Relaxed structures from a DFT study of interstitial W at the Lomer edge dislocation in Si (Fd-3m)

They can include metastable forms and reference structures, such as a clean host or a free molecule. Learned potentials proposed many of the starting structures, and made any amorphous part.

The defect in the dipole's cell (Si560W), relaxed in r2SCAN:
561
Lattice="19.118 -19.3038 -1.9265 19.1181 19.3038 1.9234 0 0 15.3992" pbc="T T T"
Si 19.197 -17.247 -0.001
Si 21.211 -15.864 -0.002
Si 17.39 -15.839 -0.002
Si 15.894 -11.675 -0.001
Si 19.625 -11.736 -0.002
Si 23.463 -11.73 -0.002
Si 12.126 -11.553 -0.002
Si 25.441 -10.365 -0.002
Si 14.049 -10.288 -0.002
Si 17.782 -10.313 -0.001
Si 21.548 -10.341 -0.002
Si 8.273 -6.476 0
Si 12.119 -6.466 -0.001
Si 15.835 -6.299 -0.001
Si 19.544 -6.185 -0.002
Si 23.406 -6.166 -0.002
Si 27.371 -6.052 -0.002
Si 31.279 -6.032 -0.001
Si 10.194 -5.239 -0.001
Si 6.489 -5.027 0
Si 13.905 -5.016 -0.001
Si 17.591 -4.807 -0.002
Si 21.409 -4.796 -0.002
Si 25.321 -4.767 -0.002
Si 33.341 -4.737 -0.002
Si 29.324 -4.573 -0.002
Si 8.986 -1.25 -0.001
Si 11.363 -1.248 0
Si 14.886 -0.851 -0.001
Si 23.095 -0.937 -0.003
Si 5.405 -0.768 0
Si 1.54 -0.71 0
Si 35.91 -0.665 -0.003
Si 26.754 -0.557 -0.003
Si 19.068 -0.529 -0.002
Si 31.976 -0.544 -0.003
Si 20.409 1.809 1.639
Si 18.849 -18.591 1.924
Si 17.577 -14.482 1.923
Si 21.39 -14.494 1.923
Si 19.528 -13.103 1.923
Si 23.389 -13.132 1.923
Si 15.827 -12.985 1.926
Si 10.194 -9.012 1.923
Si 14.053 -9.003 1.923
Si 17.786 -8.976 1.923
Si 21.552 -8.951 1.923
Si 25.449 -8.933 1.924
Si 29.311 -8.925 1.928
Si 8.258 -7.752 1.924
Si 12.126 -7.744 1.923
Si 15.896 -7.614 1.923
Si 19.631 -7.555 1.922
Si 23.472 -7.567 1.923
Si 27.382 -7.489 1.928
Si 10.196 -3.993 1.925
Si 6.581 -3.727 1.926
Si 13.812 -3.717 1.927
Si 17.442 -3.426 1.904
Si 21.239 -3.422 1.922
Si 33.47 -3.339 1.923
Si 29.333 -3.115 1.928
Si 8.503 -2.482 1.927
Si 11.885 -2.474 1.926
Si 4.986 -2.102 1.925
Si 15.427 -2.104 1.946
Si 19.235 -1.984 1.879
Si 35.574 -2.018 1.922
Si 27.098 -1.91 1.931
Si 31.578 -1.893 1.924
Si 7.921 1.896 1.925
Si 12.402 1.907 1.928
Si 3.931 2.022 1.925
Si 24.104 2.074 1.913
Si 34.524 2.103 1.922
Si 27.633 2.47 1.916
Si 31.016 2.49 1.929
Si 10.16 3.118 1.926
Si 6.03 3.346 1.924
Si 14.236 3.421 1.936
Si 22.07 3.39 1.89
Si 18.09 3.594 1.932
Si 25.7 3.701 1.917
Si 32.934 3.733 1.926
Si 29.315 3.992 1.922
Si 8.246 7.488 1.926
Si 12.107 7.503 1.932
Si 16.001 7.61 1.942
Si 19.867 7.563 1.917
Si 23.605 7.609 1.92
Si 27.376 7.742 1.921
Si 10.179 8.937 1.927
Si 14.029 8.963 1.936
Si 17.945 8.962 1.924
Si 21.72 8.978 1.921
Si 25.449 9 1.923
Si 29.308 9.01 1.922
Si 23.68 12.989 1.923
Si 16.112 13.14 1.925
Si 19.976 13.107 1.924
Si 18.114 14.498 1.924
Si 21.928 14.485 1.924
Si 25.247 -3.414 1.958
Si 23.183 -2.137 1.986
Si 16.271 2.119 1.978
Si 19.197 -17.248 3.848
Si 21.212 -15.865 3.848
Si 17.388 -15.839 3.848
Si 15.895 -11.673 3.85
Si 19.626 -11.736 3.848
Si 23.465 -11.731 3.848
Si 12.126 -11.553 3.848
Si 25.444 -10.367 3.849
Si 10.191 -10.293 3.848
Si 14.049 -10.288 3.848
Si 17.783 -10.311 3.848
Si 21.549 -10.342 3.848
Si 12.116 -6.471 3.849
Si 15.84 -6.291 3.841
Si 19.539 -6.188 3.847
Si 10.192 -5.241 3.85
Si 17.597 -4.793 3.835
Si 21.403 -4.8 3.844
Si 33.341 -4.737 3.849
Si 8.998 -1.244 3.849
Si 1.539 -0.71 3.85
Si 14.977 -0.745 3.847
Si 18.849 -0.701 3.834
Si 22.742 -0.693 3.833
Si 35.905 -0.664 3.847
Si 26.676 -0.551 3.846
Si 31.966 -0.54 3.848
Si 12.83 0.554 3.848
Si 3.6 0.668 3.85
Si 16.779 0.698 3.837
Si 20.671 0.694 3.752
Si 24.536 0.754 3.842
Si 34.098 0.77 3.847
Si 28.127 1.244 3.846
Si 30.508 1.249 3.847
Si 6.16 4.743 3.85
Si 21.908 4.769 3.817
Si 25.604 5.009 3.839
Si 29.31 5.239 3.846
Si 19.993 6.2 3.842
Si 23.661 6.276 3.832
Si 27.384 6.466 3.845
Si 31.231 6.476 3.847
Si 21.72 10.313 3.847
Si 25.453 10.285 3.847
Si 19.879 11.739 3.849
Si 23.611 11.675 3.847
Si 22.117 15.841 3.849
Si 18.294 15.868 3.849
Si 20.31 17.25 3.849
Si 8.271 -6.478 3.851
Si 23.404 -6.167 3.85
Si 27.376 -6.059 3.864
Si 31.279 -6.03 3.853
Si 6.488 -5.028 3.85
Si 13.9 -5.021 3.85
Si 25.33 -4.783 3.876
Si 29.322 -4.574 3.854
Si 11.381 -1.242 3.85
Si 5.406 -0.767 3.85
Si 7.539 0.544 3.85
Si 10.176 4.579 3.853
Si 14.175 4.778 3.872
Si 18.109 4.846 3.909
Si 33.019 5.032 3.851
Si 8.219 6.041 3.851
Si 12.124 6.062 3.861
Si 16.083 6.185 3.853
Si 17.953 10.349 3.851
Si 14.047 10.387 3.859
Si 16.036 11.738 3.851
Si 12.125 11.831 3.855
Si 20.326 2.021 5.728
Si 18.848 -18.592 5.773
Si 17.577 -14.482 5.773
Si 21.391 -14.494 5.773
Si 19.528 -13.104 5.772
Si 23.391 -13.134 5.772
Si 15.825 -12.987 5.773
Si 10.193 -9.013 5.774
Si 14.054 -8.999 5.771
Si 17.784 -8.975 5.772
Si 21.55 -8.952 5.773
Si 25.448 -8.933 5.774
Si 29.313 -8.926 5.778
Si 8.254 -7.758 5.774
Si 12.125 -7.744 5.775
Si 15.898 -7.608 5.768
Si 19.629 -7.555 5.772
Si 23.469 -7.568 5.774
Si 27.384 -7.494 5.783
Si 10.192 -3.993 5.774
Si 6.581 -3.725 5.774
Si 13.808 -3.713 5.771
Si 17.396 -3.452 5.769
Si 21.217 -3.431 5.769
Si 25.174 -3.351 5.773
Si 33.465 -3.338 5.773
Si 29.315 -3.107 5.773
Si 8.503 -2.479 5.773
Si 11.881 -2.477 5.774
Si 4.984 -2.101 5.775
Si 15.407 -2.088 5.769
Si 19.198 -2.039 5.765
Si 23.066 -2.028 5.769
Si 35.57 -2.018 5.772
Si 27.063 -1.896 5.773
Si 31.57 -1.891 5.773
Si 7.932 1.895 5.774
Si 12.439 1.9 5.776
Si 3.934 2.022 5.774
Si 16.442 2.026 5.773
Si 24.105 2.088 5.767
Si 34.521 2.103 5.772
Si 27.625 2.477 5.771
Si 31.003 2.481 5.773
Si 10.184 3.113 5.775
Si 6.038 3.344 5.774
Si 14.332 3.35 5.774
Si 18.305 3.408 5.782
Si 22.115 3.449 5.765
Si 25.699 3.715 5.77
Si 32.924 3.727 5.773
Si 29.312 3.994 5.772
Si 8.25 7.487 5.776
Si 12.116 7.498 5.784
Si 16.03 7.579 5.782
Si 19.877 7.56 5.776
Si 23.604 7.597 5.762
Si 27.377 7.742 5.771
Si 10.185 8.934 5.78
Si 14.048 8.942 5.777
Si 17.954 8.956 5.774
Si 21.726 8.976 5.772
Si 25.446 8.993 5.768
Si 23.679 12.987 5.773
Si 16.113 13.14 5.776
Si 19.977 13.106 5.775
Si 18.115 14.498 5.775
Si 21.929 14.484 5.774
Si 19.197 -17.248 7.698
Si 21.212 -15.865 7.697
Si 17.388 -15.839 7.698
Si 15.894 -11.673 7.697
Si 19.624 -11.736 7.697
Si 23.464 -11.732 7.697
Si 12.129 -11.55 7.699
Si 25.444 -10.369 7.696
Si 14.053 -10.282 7.698
Si 17.782 -10.311 7.697
Si 21.548 -10.344 7.697
Si 8.27 -6.479 7.697
Si 12.117 -6.466 7.698
Si 15.829 -6.301 7.698
Si 19.532 -6.188 7.697
Si 23.396 -6.163 7.697
Si 27.354 -6.037 7.697
Si 31.273 -6.027 7.694
Si 10.19 -5.24 7.698
Si 6.489 -5.027 7.699
Si 13.901 -5.014 7.698
Si 17.58 -4.807 7.698
Si 21.394 -4.799 7.697
Si 25.294 -4.744 7.697
Si 33.338 -4.736 7.697
Si 29.313 -4.569 7.695
Si 8.999 -1.245 7.698
Si 11.382 -1.243 7.699
Si 5.407 -0.767 7.699
Si 14.976 -0.76 7.698
Si 1.538 -0.709 7.699
Si 18.851 -0.709 7.698
Si 22.728 -0.679 7.698
Si 35.903 -0.664 7.697
Si 26.666 -0.546 7.697
Si 31.963 -0.54 7.697
Si 7.541 0.544 7.699
Si 12.838 0.547 7.698
Si 3.601 0.668 7.699
Si 16.785 0.671 7.698
Si 20.663 0.705 7.698
Si 24.529 0.762 7.698
Si 34.097 0.77 7.697
Si 28.122 1.245 7.697
Si 30.504 1.248 7.698
Si 10.186 4.575 7.699
Si 6.164 4.741 7.699
Si 14.21 4.744 7.698
Si 18.116 4.8 7.699
Si 21.926 4.798 7.698
Si 25.607 5.015 7.697
Si 33.016 5.028 7.697
Si 29.313 5.24 7.698
Si 8.225 6.037 7.699
Si 12.148 6.039 7.698
Si 16.108 6.163 7.699
Si 19.98 6.187 7.698
Si 23.675 6.297 7.698
Si 27.388 6.468 7.697
Si 31.233 6.477 7.698
Si 17.955 10.347 7.699
Si 21.725 10.311 7.698
Si 25.448 10.276 7.698
Si 14.056 10.377 7.7
Si 16.039 11.736 7.699
Si 19.881 11.736 7.699
Si 23.613 11.674 7.698
Si 12.131 11.824 7.701
Si 22.116 15.841 7.698
Si 18.292 15.869 7.699
Si 20.308 17.25 7.698
Si 18.849 -18.592 9.623
Si 17.577 -14.482 9.622
Si 21.389 -14.494 9.622
Si 19.527 -13.103 9.622
Si 23.389 -13.133 9.622
Si 15.827 -12.985 9.621
Si 10.194 -9.012 9.624
Si 14.055 -8.999 9.626
Si 17.783 -8.976 9.623
Si 21.55 -8.953 9.621
Si 25.447 -8.934 9.619
Si 29.314 -8.929 9.612
Si 8.259 -7.752 9.624
Si 12.125 -7.744 9.622
Si 15.898 -7.608 9.628
Si 19.628 -7.556 9.622
Si 23.468 -7.568 9.619
Si 27.384 -7.496 9.61
Si 10.192 -3.993 9.623
Si 6.581 -3.724 9.624
Si 13.808 -3.713 9.625
Si 17.395 -3.452 9.626
Si 21.217 -3.432 9.625
Si 25.174 -3.351 9.621
Si 33.465 -3.338 9.621
Si 29.316 -3.109 9.62
Si 8.503 -2.478 9.623
Si 11.88 -2.478 9.623
Si 4.984 -2.101 9.624
Si 15.407 -2.088 9.626
Si 19.198 -2.04 9.631
Si 23.066 -2.028 9.626
Si 35.57 -2.018 9.621
Si 27.064 -1.897 9.621
Si 31.57 -1.891 9.622
Si 7.932 1.895 9.623
Si 12.439 1.9 9.622
Si 3.933 2.021 9.624
Si 16.441 2.026 9.623
Si 24.105 2.089 9.629
Si 34.521 2.103 9.621
Si 27.625 2.477 9.623
Si 31.003 2.481 9.622
Si 10.184 3.113 9.623
Si 6.038 3.343 9.623
Si 14.332 3.35 9.623
Si 18.305 3.408 9.615
Si 22.115 3.449 9.631
Si 25.699 3.715 9.625
Si 32.924 3.727 9.621
Si 29.312 3.994 9.623
Si 8.251 7.485 9.622
Si 12.119 7.493 9.614
Si 16.031 7.578 9.616
Si 19.878 7.559 9.621
Si 23.604 7.597 9.634
Si 27.377 7.741 9.624
Si 10.19 8.926 9.619
Si 14.049 8.941 9.621
Si 17.955 8.955 9.624
Si 21.726 8.975 9.624
Si 25.446 8.994 9.628
Si 29.309 9.01 9.623
Si 23.679 12.988 9.623
Si 16.111 13.141 9.623
Si 19.976 13.106 9.622
Si 18.114 14.498 9.623
Si 21.928 14.484 9.623
Si 20.326 2.021 9.668
Si 19.197 -17.248 11.547
Si 21.21 -15.865 11.547
Si 17.39 -15.839 11.547
Si 15.893 -11.674 11.548
Si 19.624 -11.736 11.547
Si 23.462 -11.731 11.546
Si 12.126 -11.553 11.549
Si 25.441 -10.366 11.545
Si 10.191 -10.293 11.549
Si 14.049 -10.288 11.548
Si 17.782 -10.312 11.548
Si 21.547 -10.342 11.546
Si 8.272 -6.476 11.549
Si 12.117 -6.47 11.548
Si 19.539 -6.188 11.547
Si 23.405 -6.168 11.544
Si 27.378 -6.062 11.53
Si 31.28 -6.032 11.543
Si 10.194 -5.239 11.549
Si 6.489 -5.027 11.548
Si 13.901 -5.02 11.547
Si 25.331 -4.784 11.518
Si 33.341 -4.737 11.546
Si 29.323 -4.576 11.541
Si 8.998 -1.244 11.549
Si 11.381 -1.243 11.547
Si 5.406 -0.767 11.549
Si 1.538 -0.71 11.549
Si 14.977 -0.745 11.549
Si 35.905 -0.665 11.546
Si 26.677 -0.552 11.548
Si 31.966 -0.541 11.546
Si 7.539 0.544 11.548
Si 12.83 0.553 11.549
Si 3.6 0.667 11.549
Si 34.098 0.769 11.546
Si 28.127 1.243 11.548
Si 30.508 1.248 11.548
Si 10.176 4.578 11.545
Si 6.16 4.742 11.548
Si 14.176 4.777 11.527
Si 18.11 4.845 11.489
Si 33.019 5.032 11.543
Si 29.311 5.24 11.548
Si 8.219 6.04 11.547
Si 12.125 6.06 11.537
Si 16.083 6.184 11.545
Si 31.232 6.477 11.546
Si 17.953 10.349 11.547
Si 21.72 10.313 11.548
Si 25.453 10.286 11.548
Si 14.047 10.386 11.538
Si 16.036 11.738 11.546
Si 19.879 11.739 11.548
Si 23.611 11.675 11.548
Si 12.125 11.83 11.541
Si 22.116 15.841 11.548
Si 18.292 15.868 11.548
Si 20.308 17.25 11.547
Si 15.841 -6.291 11.555
Si 17.597 -4.793 11.56
Si 21.403 -4.801 11.551
Si 18.849 -0.701 11.562
Si 22.742 -0.694 11.562
Si 16.779 0.698 11.558
Si 20.67 0.694 11.644
Si 24.536 0.754 11.553
Si 21.909 4.769 11.58
Si 25.605 5.009 11.556
Si 19.993 6.2 11.555
Si 23.662 6.276 11.564
Si 27.384 6.466 11.55
Si 25.247 -3.415 13.436
Si 23.183 -2.138 13.409
Si 16.272 2.119 13.419
Si 18.851 -18.592 13.473
Si 17.575 -14.483 13.472
Si 21.387 -14.494 13.472
Si 19.525 -13.103 13.472
Si 23.384 -13.131 13.472
Si 15.824 -12.987 13.473
Si 10.194 -9.011 13.474
Si 14.053 -9.003 13.473
Si 17.786 -8.976 13.474
Si 21.552 -8.951 13.471
Si 25.449 -8.933 13.471
Si 29.311 -8.925 13.47
Si 8.259 -7.752 13.474
Si 12.126 -7.744 13.474
Si 15.897 -7.614 13.474
Si 19.631 -7.555 13.473
Si 23.472 -7.567 13.471
Si 27.382 -7.49 13.468
Si 10.197 -3.992 13.473
Si 6.581 -3.727 13.473
Si 13.812 -3.716 13.47
Si 17.442 -3.427 13.49
Si 21.239 -3.423 13.473
Si 33.47 -3.34 13.472
Si 29.334 -3.116 13.467
Si 8.503 -2.482 13.471
Si 11.886 -2.473 13.472
Si 4.986 -2.101 13.474
Si 15.428 -2.104 13.45
Si 19.235 -1.984 13.517
Si 35.573 -2.018 13.471
Si 27.098 -1.91 13.464
Si 31.578 -1.893 13.471
Si 7.921 1.896 13.473
Si 12.401 1.906 13.469
Si 3.93 2.021 13.474
Si 24.105 2.073 13.483
Si 34.524 2.103 13.471
Si 27.633 2.47 13.478
Si 31.016 2.49 13.466
Si 10.16 3.117 13.472
Si 6.03 3.345 13.473
Si 14.236 3.42 13.462
Si 22.07 3.389 13.507
Si 18.092 3.594 13.466
Si 25.7 3.701 13.478
Si 32.934 3.733 13.467
Si 29.316 3.992 13.472
Si 8.245 7.488 13.471
Si 12.107 7.502 13.465
Si 16.001 7.61 13.456
Si 19.867 7.563 13.48
Si 23.606 7.609 13.475
Si 27.377 7.743 13.474
Si 10.179 8.937 13.468
Si 14.029 8.963 13.461
Si 17.945 8.962 13.473
Si 21.72 8.977 13.475
Si 25.449 9 13.473
Si 23.679 12.989 13.472
Si 16.112 13.139 13.472
Si 19.976 13.107 13.473
Si 18.114 14.498 13.473
Si 21.928 14.485 13.473
Si 20.408 1.809 13.758
Si 21.193 0.357 15.397
Si 7.535 0.545 15.399
Si 12.797 0.557 15.399
Si 3.6 0.668 15.399
Si 24.65 0.739 15.397
Si 16.433 0.798 15.398
Si 34.104 0.768 15.396
Si 28.179 1.243 15.396
Si 30.545 1.264 15.397
W 18.347 2.151 15.399
Si 10.159 4.58 15.398
Si 6.154 4.743 15.398
Si 14.135 4.791 15.398
Si 21.905 4.79 15.398
Si 17.961 4.955 15.399
Si 25.594 5.011 15.397
Si 33.015 5.029 15.396
Si 29.307 5.238 15.397
Si 8.208 6.043 15.398
Si 12.096 6.07 15.398
Si 19.952 6.181 15.398
Si 15.987 6.255 15.398
Si 23.655 6.293 15.397
Si 27.378 6.464 15.397
Si 31.228 6.475 15.396
Si 21.721 10.316 15.398
Si 25.453 10.286 15.398
Si 14.049 10.383 15.398
Si 17.95 10.352 15.398
Si 16.034 11.74 15.398
Si 19.878 11.74 15.398
Si 23.612 11.677 15.397
Si 12.127 11.829 15.397
Si 22.117 15.841 15.398
Si 18.294 15.868 15.398
Si 20.31 17.25 15.397
